Relaxed structures from a DFT study of these cases:
- a Si vacancy with added 2 H near the interface of HfO2/SiO2 on Si0.75Ge0.25(001) strained to Si
- a Si vacancy near the interface of HfO2/SiO2 on Si0.75Ge0.25(001) strained to Si

They can include metastable forms and reference structures, such as a clean host or a free molecule. Learned potentials proposed many of the starting structures, and made any amorphous part.

A periodic cell (Ge22H6Hf33O130Si99, charge -1, net moment 1 μB), relaxed in HSE06:
290
Lattice="10.8885 0 0 0 10.8885 0 1.0626 -0.3853 38.1647" pbc="T T T"
O 2.815 2.763 0.079
O 8.285 8.137 0.127
Si 4.019 3.856 0.236
Si 9.452 9.266 0.213
Si 1.573 1.743 0.339
Si 1.971 7.064 0.303
Si 4.036 9.392 0.293
Si 7.179 6.986 0.41
Si 7.468 1.798 0.51
Si 9.101 3.563 0.508
Si 0.214 8.135 1.51
Si 8.483 0.044 1.644
Ge 2.797 0.056 1.56
Si 5.64 2.772 1.619
Si 3.038 5.504 1.641
Ge 5.556 8.18 1.638
Ge 8.269 5.39 1.746
Ge 10.924 2.749 1.77
Si 4.259 1.382 2.951
Ge 1.523 4.213 3.002
Si 9.776 6.792 2.971
Si 1.481 9.522 2.98
Ge 6.985 9.612 2.981
Si 6.874 4.09 3.14
Si 4.301 6.802 3.116
Si 9.732 1.289 3.182
Si 5.58 0.052 4.375
Ge 2.888 2.734 4.369
Si 8.305 2.711 4.424
Si 0.163 5.506 4.438
Si 2.876 8.2 4.368
Ge 8.366 8.156 4.361
Si 5.61 5.468 4.521
Si 0.219 10.839 4.481
Si 1.538 1.368 5.818
Si 6.942 1.369 5.762
Si 4.219 4.102 5.791
Si 9.686 4.097 5.773
Si 7 6.823 5.831
Si 1.527 6.858 5.752
Si 9.7 9.523 5.788
Si 4.244 9.565 5.754
Si 5.619 8.222 7.138
Si 2.93 0.047 7.168
Ge 8.319 0.008 7.157
Ge 5.576 2.719 7.153
Si 11.018 2.724 7.16
Ge 2.86 5.482 7.156
Si 8.368 5.463 7.18
Ge 11.032 8.148 7.176
Si 1.469 4.101 8.518
Si 4.27 6.865 8.496
Ge 1.523 9.579 8.547
Si 4.266 1.359 8.593
Si 9.659 1.39 8.575
Ge 6.974 4.103 8.563
Si 9.681 6.799 8.602
Si 6.96 9.537 8.568
Si 2.876 2.792 9.846
Si 10.996 0.017 9.922
Si 11.034 5.426 9.946
Si 5.601 5.537 9.865
Si 8.326 8.194 9.946
Si 5.667 0.028 9.962
Ge 2.91 8.169 9.95
Ge 8.207 2.63 10.059
Si 1.544 1.385 11.137
Si 4.197 4.231 11.185
Si 9.644 4.078 11.276
Si 1.496 6.803 11.317
Si 6.95 6.832 11.28
Si 4.326 9.55 11.274
Si 9.652 9.561 11.363
Si 6.772 1.335 11.585
H 5.086 3.342 11.976
Ge 2.981 0.131 12.53
Ge 11.049 2.664 12.536
Ge 8.308 5.468 12.68
Si 2.948 5.554 12.672
Ge 5.671 8.206 12.742
Si 11.054 8.181 12.68
Si 8.291 -0.007 12.813
H 6.177 3.18 13.662
Si 1.651 9.565 13.839
Si 4.539 1.334 13.901
Ge 1.627 4.022 13.862
Si 9.784 1.309 14.063
Si 9.739 6.807 14.075
Si 4.245 6.887 14.162
Si 7.089 4.176 14.295
Ge 7.038 9.519 14.364
Si 2.808 2.417 15.126
Si 10.994 5.189 15.209
Si 0.604 0.17 15.261
Si 3.266 8.739 15.314
Si 5.012 10.41 15.341
Si 8.806 2.979 15.358
Si 5.865 5.799 15.479
O 1.683 1.334 15.64
Si 8.265 7.838 15.624
O 9.945 4.069 15.854
O 7.026 6.838 15.964
H 0.857 5.862 16.293
O 3.137 3.233 16.517
O 8.26 2.178 16.686
O 11.252 10.285 16.705
H 5.243 -0.072 16.762
O 2.495 8.633 16.804
O 5.116 5.431 16.886
O 8.949 8.071 17.115
Si 1.317 9.365 17.652
Si 2.637 3.334 18.042
O 6.525 3.562 18.021
Si 7.905 2.725 18.154
O 1.121 3.954 18.198
O 10.106 5.913 18.164
Si 5.336 4.631 18.252
Si 9.839 7.499 18.34
O 11.255 8.267 18.372
O 2.696 1.869 18.7
O 9.26 3.484 18.668
O 3.86 4.158 18.756
Si 10.564 4.478 18.774
O 2.002 10.232 18.845
O 7.479 1.535 19.143
O 5.948 5.54 19.454
Si 2.092 0.739 19.651
O 9.059 7.729 19.783
O 0.592 1.253 20.037
O 6.691 10.081 20.13
Si 7.555 0.554 20.402
O 10.777 4.704 20.359
O 9.147 0.254 20.599
O 2.952 0.588 21.012
Si 6.389 5.171 20.959
Si 10.417 1.024 21.198
O 7.837 4.536 21.259
Si 9.219 7.972 21.373
Hf 6.016 8.788 21.431
O 5.291 4.147 21.607
O 6.375 6.645 21.66
O 7.096 1.201 21.802
O 3.265 5.76 21.827
O 10.36 8.944 21.789
Hf 9.745 4.46 21.947
O 10.053 2.404 22.049
O 4.173 8.229 22.051
O 9.344 6.563 22.229
O 7.861 8.533 22.181
O 2.855 3.152 22.331
O 1.574 7.708 22.304
Si 3.896 4.367 22.352
O 11.072 0.277 22.483
Si 3.032 7.189 22.527
O 5.447 10.24 22.727
Hf 3.14 1.038 22.915
O 11.286 4.799 23.302
Hf 0.716 9.237 23.284
O 2.615 9.961 23.435
Hf 7.587 6.614 23.465
Hf 6.591 0.839 23.677
O 4.898 1.923 23.723
O 1.596 1.819 23.879
O 3.848 4.596 24.008
O 6.477 4.997 23.987
Hf 10.447 1.544 24.091
O 8.863 4.857 24.104
O 8.417 1.976 24.163
O 3.357 7.206 24.201
O 5.893 7.592 24.207
Hf 1.852 3.827 24.33
Hf 4.462 9.183 24.271
O 11.47 7.828 24.813
Hf 10.429 6.03 24.874
O 8.728 7.43 24.931
O 10.648 10.612 24.884
Hf 5.051 5.912 25.148
O 6.227 10.146 25.051
O 3.72 0.328 25.231
Hf 7.512 3.602 25.169
O 11.011 3.058 25.412
O 1.379 5.481 25.608
O 6.58 1.67 25.681
Hf 4.543 2.181 25.856
O 2.721 3.003 26.049
O 5.593 4.001 26.094
Hf 2.162 7.312 26.162
O 3.714 8.769 26.175
O 6.7 6.265 26.491
O 3.758 6.02 26.663
O 8.616 9.76 26.672
O 9.792 5.994 26.754
Hf 6.835 -0.248 26.907
Hf 8.307 7.571 26.929
Hf 10.536 10.424 26.938
O 1.464 0.766 27.012
O 1.287 9.116 27.026
O 7.992 3.748 27.067
Hf 3.029 10.464 27.062
O 9.935 1.45 27.201
Hf 0.942 2.704 27.31
O 4.699 0.897 27.505
O 6.507 8.824 27.718
Hf 6.514 4.91 28.051
O 1.947 6.895 28.219
O 9.98 7.926 28.172
O 7.265 1.134 28.338
O 10.392 3.908 28.353
Hf 8.878 2.493 28.535
O 2.243 3.778 28.473
O 4.91 3.68 28.629
Hf 3.383 5.46 28.646
O 8.031 6.165 28.698
Hf 9.963 5.852 28.896
O 5.22 6.393 29.001
O 2.778 9.71 29.029
O 10.626 10.32 29.019
Hf 0.835 8.503 29.129
Hf 5.596 1.875 29.356
O 0.921 1.861 29.512
Hf 5.766 8.331 29.543
O 7.299 3.456 29.563
O 5.407 10.485 29.809
O 3.729 1.504 30.049
O 11.068 6.928 30.262
O 9.27 1.863 30.422
Hf 2.354 2.964 30.355
O 2.891 5.099 30.528
O 7.376 8.208 30.525
Hf 10.892 0.476 30.734
Hf 3.611 10.364 30.679
O 9.542 4.639 30.904
O 0.898 9.348 31.037
O 4.414 8.48 31.051
O 5.851 2.49 31.398
Hf 7.928 3.232 31.554
O 1.944 0.836 31.75
O 1.06 3.676 31.816
Si 10.58 4.485 32.12
Si 7.713 8.396 32.091
O 3.506 3.378 32.212
O 7.069 4.914 32.233
O 9.17 7.831 32.342
Hf 11.16 7.856 32.299
O 9.877 0.087 32.428
O 2.395 7.206 32.412
O 7.468 9.939 32.474
Hf 2.514 5.178 32.612
Si 4.825 2.59 32.667
O 7.811 1.692 32.777
O 11.24 5.801 32.765
O 6.506 7.579 32.905
O 3.209 9.831 32.853
O 4.246 1.108 33.022
Si 8.411 0.236 33.08
Si 2.738 0.465 33.142
O 4.729 5.945 33.09
Hf 4.052 7.944 33.119
O 9.765 3.577 33.225
Si 6.376 5.93 33.243
O 5.419 3.301 34.005
O 11.171 8.708 34.087
O 1.909 0.774 34.452
O 2.442 5.194 34.569
O 8.257 0.056 34.7
O 7.18 5.831 34.654
Si 9.973 3.419 34.889
O 3.415 7.598 34.968
O 11.5 2.871 35.221
O 8.781 2.486 35.405
O 9.618 4.895 35.424
O 9.252 7.447 35.392
O 3.474 2.514 35.473
Si 5.097 2.775 35.535
Si 10.744 8.125 35.523
O 6.184 1.55 35.648
Si 1.943 1.94 35.591
Si 8.476 6.046 35.623
Si 2.436 6.439 35.597
Si 7.795 1.226 35.715
O 11.817 6.967 35.856
O 5.423 3.761 36.788
O 10.798 9.186 36.776
O 1.849 1.242 37.042
O 2.827 5.868 37.065
O 7.851 5.978 37.113
O 8.102 0.772 37.218
H 5.747 9.58 37.248
H 10.642 3.595 37.341
O 3.98 7.917 37.977
